Relaxed surfaces of ErHPo (P-6m2)

Miller indices refer to the conventional cell with roughly a = 4.0 Å, c = 4.4 Å. A slab's termination, or an adsorbate's site, needn't be the most stable one. Unless it was free, the lattice is the bulk crystal's, which may come from another functional.

A (10-10) slab (5 Er, 5 H and 5 Po atoms), relaxed in r2SCAN with the first 7 atoms held:
15
Lattice="4.02 0 0 0 4.3112 0 0 0 31.5267" pbc="T T F"
Er 0 0 12.282
H 2.01 0 13.442
Po 0 2.156 14.603
Er 2.01 0 15.763
H 0 0 16.924
Po 2.01 2.156 18.084
Er 0 0 19.245
Po 0 2.156 7.405
Er 2.01 0 8.834
H 0 0 10.044
Po 2.01 2.156 11.129
H 2.01 0 20.456
Po 0 2.156 21.617
Er 2.01 0 22.631
H 0 0 23.707

A (11-22) slab (10 Er, 10 H and 10 Po atoms), relaxed in r2SCAN:
30
Lattice="5.8947 0 0 0 6.9629 0 0 0 28.5106" pbc="T T F"
Po 3.029 5.829 7.371
H 5.756 4.717 7.954
Er 0.002 6.777 7.965
Po 1.602 2.352 8.901
H 4.553 1.201 9.066
Er 4.501 3.564 9.161
Er 3.123 0.028 10.489
H 3.141 4.657 10.556
Po 0.206 5.788 10.725
H 1.787 1.164 12.009
Po 4.739 2.294 12.029
Er 1.799 3.421 12.011
H 0.412 4.622 13.536
Po 3.348 5.803 13.506
Er 0.414 0.006 13.581
Er 4.933 3.487 14.93
H 4.934 1.14 14.974
Po 1.999 2.322 15.005
H 3.56 4.645 16.502
Po 0.608 5.776 16.482
Er 3.548 6.902 16.5
Po 5.141 2.307 17.786
H 2.206 1.175 17.954
Er 2.224 3.509 18.021
Er 0.846 0.083 19.349
H 0.794 4.683 19.444
Po 3.745 5.834 19.609
Er 5.345 3.296 20.546
H 5.486 1.236 20.557
Po 2.318 2.348 21.139

A (10-11) slab (12 Er, 12 H and 12 Po atoms), relaxed in r2SCAN with the first 18 atoms held:
36
Lattice="5.8947 0 0 -2.7416 7.5582 0 0 0 31.5314" pbc="T T F"
Er 0.412 2.287 12.154
Er -0.959 6.067 12.154
Po 3.359 1.218 12.606
Po 1.988 4.997 12.606
H 0.412 0.149 13.057
H -0.959 3.928 13.057
Er 3.565 3.431 14.863
Er 2.194 7.21 14.863
Po 0.617 2.362 15.314
Po -0.754 6.141 15.314
H 3.565 1.293 15.766
H 2.194 5.072 15.766
Er 2.194 0.796 17.571
Er 0.823 4.575 17.571
Po 3.77 3.506 18.023
Po 2.4 7.285 18.023
H 0.823 2.437 18.474
H -0.548 6.216 18.474
H 2.211 2.96 8.47
Po 0.171 0.082 9.482
Er 3.06 1.322 9.636
Po -1.023 3.884 9.726
Er 1.904 4.75 9.651
H 0.386 6.597 10.263
H 1.805 2.779 10.58
Er -0.524 1.955 20.327
Er -1.95 5.692 20.386
Po 2.384 0.838 20.636
Po 1.01 4.662 20.783
H 3.988 3.535 21.094
H 2.613 7.414 21.118
Er 2.794 2.946 22.835
Er 1.329 7.092 22.86
Po -0.233 2.054 23.542
H 2.845 1.012 23.637
Po -1.94 5.7 23.627

A (20-21) slab (10 Er, 10 H and 10 Po atoms), relaxed in r2SCAN with the first 15 atoms held:
30
Lattice="4.02 0 0 2.01 9.2987 0 0 0 31.1521" pbc="T T F"
H 4.02 6.257 12.213
Po 2.01 3.824 12.482
Er 4.02 1.391 12.751
H 2.01 0.956 13.827
Po 2.01 7.822 14.096
Er 4.02 5.388 14.365
H 2.01 4.954 15.442
Po 4.02 2.521 15.711
Er 2.01 0.087 15.98
H 2.01 8.951 17.056
Po 4.02 6.518 17.325
Er 2.01 4.085 17.594
H 4.02 3.65 18.67
Po 2.01 1.217 18.939
Er 2.01 8.082 19.208
Po 4.021 1.132 7.396
Er 4.021 8.187 8.246
Po 4.02 5.143 8.937
H 2.01 7.607 9.045
Er 2.011 2.646 9.562
H 4.02 2.236 10.545
Po 4.019 9.128 10.984
Er 2.011 6.62 11.137
H 4.019 7.666 20.177
Po 2.01 5.22 20.574
Er 4.021 2.753 20.76
H 2.009 2.512 21.59
Po 4.019 0.021 22.227
Er 4.019 7.02 22.277
H 2.007 6.516 23.253
